Relaxed structures: Fm-3m BaO(100) on P-43m Cu3NbS4(100)

4 cells of BaO(100) on 2 of Cu3NbS4(100), with [01-1] along [011]; the film is strained by −1.2% and −1.2% in the plane and +1.1% along its normal. The learned potential PET-MAD placed the film on the substrate, for up to three pairs of terminations. DFT then relaxed up to 6 Å on each side of the interface, with the rest of the substrate held and the rest of the film rigid, and the same atoms of each slab alone.

The interface (28 Ba, 24 Cu, 8 Nb, 28 O and 32 S atoms), relaxed in r2SCAN+rVV10:
120
Lattice="5.4478 5.4478 0 -5.4478 5.4478 0 0 0 53.76" pbc="T T F"
Cu 2.723 2.729 6.952
S 1.376 1.378 8.112
S -1.334 4.114 8.115
S 1.337 6.786 8.114
S -1.372 9.522 8.111
Nb -2.721 2.725 9.296
Cu 0 2.785 9.444
Cu -2.665 5.447 9.442
Cu 2.659 5.452 9.444
Cu 0.005 8.108 9.446
Nb 2.727 2.726 9.48
S 4.041 6.854 10.696
S 1.407 9.488 10.697
S 1.392 4.055 10.8
S -1.394 6.839 10.802
Cu -2.723 2.725 12.093
Cu 2.723 2.725 12.166
S 1.389 1.389 13.518
S -1.389 4.059 13.518
S 4.058 4.059 13.518
S 1.389 6.837 13.518
Nb -2.724 2.724 14.853
Cu 0 2.724 14.853
Nb 2.724 2.724 14.853
Cu -2.724 5.448 14.853
Cu 2.724 5.448 14.853
Cu 0 8.172 14.853
S -1.389 1.389 16.187
S -4.059 4.059 16.187
S 1.389 4.059 16.187
S -1.389 6.837 16.187
Cu -2.724 2.724 17.576
Cu 2.724 2.724 17.576
S 1.389 1.389 18.966
S -1.389 4.059 18.966
S 4.058 4.059 18.966
S 1.389 6.837 18.966
Nb -2.724 2.724 20.3
Cu 0 2.724 20.3
Nb 2.724 2.724 20.3
Cu -2.724 5.448 20.3
Cu 2.724 5.448 20.3
Cu 0 8.172 20.3
S -1.389 1.389 21.635
S -4.059 4.059 21.635
S 1.389 4.059 21.635
S -1.389 6.837 21.635
Cu -2.724 2.724 22.984
Cu 2.724 2.723 23.061
S -1.385 4.063 24.344
S 1.384 6.831 24.343
S -4.04 6.855 24.448
S -1.408 9.486 24.449
Cu 0.004 2.78 25.692
Cu 2.666 5.442 25.692
Cu -2.667 5.45 25.693
Cu -0.004 8.113 25.693
Nb 2.724 8.17 25.672
Nb -2.724 8.17 25.847
S 1.327 4.12 27.034
S -1.327 6.773 27.034
S 4.047 6.846 27.039
S 1.401 9.492 27.041
Cu 2.723 8.166 28.313
Ba 0.098 2.719 30.116
Ba 2.723 5.341 30.116
Ba -2.722 5.539 30.117
Ba -0.099 8.161 30.117
O 2.722 8.163 30.144
O -0.004 10.886 30.343
O -0.004 5.438 30.366
O -2.725 8.164 30.4
O -0.015 2.714 32.82
O -2.726 5.425 32.819
O 2.724 5.454 32.819
O 0.014 8.164 32.819
Ba 0 5.439 32.916
Ba 2.723 8.164 32.883
Ba -0.001 10.887 32.908
Ba -2.724 8.163 32.977
Ba -0.001 2.715 35.716
Ba -2.725 5.439 35.716
O -0.001 5.439 35.716
Ba 2.723 5.439 35.716
O -2.725 8.163 35.716
Ba -0.001 8.163 35.716
O 2.723 8.163 35.716
O -0.001 10.887 35.716
O -0.001 2.715 38.505
O -2.725 5.439 38.505
Ba -0.001 5.439 38.505
O 2.723 5.439 38.505
Ba -2.725 8.163 38.505
O -0.001 8.163 38.505
Ba 2.723 8.163 38.505
Ba -0.001 10.887 38.505
Ba -0.001 2.715 41.293
Ba -2.725 5.439 41.293
O -0.001 5.439 41.293
Ba 2.723 5.439 41.293
O -2.725 8.163 41.293
Ba -0.001 8.163 41.293
O 2.723 8.163 41.293
O -0.001 10.887 41.293
Ba 0.001 5.442 44.095
Ba -2.723 8.165 44.095
Ba 2.725 8.165 44.095
Ba 0.001 10.889 44.095
O -0.009 2.715 44.156
O -2.733 5.439 44.156
O 2.715 5.439 44.156
O -0.009 8.163 44.156
O -0.004 5.427 46.704
O -2.728 8.151 46.704
O 2.72 8.151 46.704
O -0.004 10.875 46.704
Ba -0.001 2.713 46.857
Ba -2.725 5.436 46.857
Ba 2.723 5.437 46.857
Ba -0.001 8.16 46.857

The strained slab of Fm-3m BaO(100) alone (28 Ba and 28 O atoms), relaxed in r2SCAN+rVV10:
56
Lattice="5.4478 5.4478 0 -5.4478 5.4478 0 0 0 30.24" pbc="T T F"
Ba 0 2.712 6.777
Ba -2.723 5.437 6.777
Ba 2.724 5.435 6.777
Ba 0.002 8.16 6.777
O -0.003 5.432 6.925
O -2.728 8.155 6.925
O 2.72 8.155 6.925
O -0.003 10.88 6.925
O 0 2.712 9.446
O -2.724 5.436 9.446
O 2.724 5.436 9.446
O 0 8.16 9.446
Ba 0.001 5.436 9.534
Ba -2.723 8.16 9.535
Ba 2.725 8.16 9.534
Ba 0.001 10.884 9.534
Ba 0.002 2.714 12.334
Ba -2.721 5.438 12.334
O 0.002 5.438 12.334
Ba 2.726 5.438 12.334
O -2.722 8.162 12.334
Ba 0.002 8.162 12.334
O 2.726 8.162 12.334
O 0.002 10.885 12.334
O 0.002 2.714 15.123
O -2.721 5.438 15.123
Ba 0.002 5.438 15.123
O 2.726 5.438 15.123
Ba -2.722 8.162 15.123
O 0.002 8.162 15.123
Ba 2.726 8.162 15.123
Ba 0.002 10.885 15.123
Ba 0.002 2.714 17.912
Ba -2.721 5.438 17.912
O 0.002 5.438 17.912
Ba 2.726 5.438 17.912
O -2.722 8.162 17.912
Ba 0.002 8.162 17.912
O 2.726 8.162 17.912
O 0.002 10.885 17.912
Ba 0.004 5.44 20.713
Ba -2.72 8.164 20.713
Ba 2.728 8.164 20.713
Ba 0.004 10.888 20.713
O -0.005 2.713 20.775
O -2.729 5.437 20.775
O 2.719 5.437 20.775
O -0.005 8.161 20.775
O 0 5.425 23.323
O -2.724 8.149 23.323
O 2.724 8.149 23.323
O 0 10.873 23.323
Ba 0.002 2.711 23.475
Ba -2.722 5.435 23.475
Ba 2.726 5.435 23.475
Ba 0.002 8.159 23.475
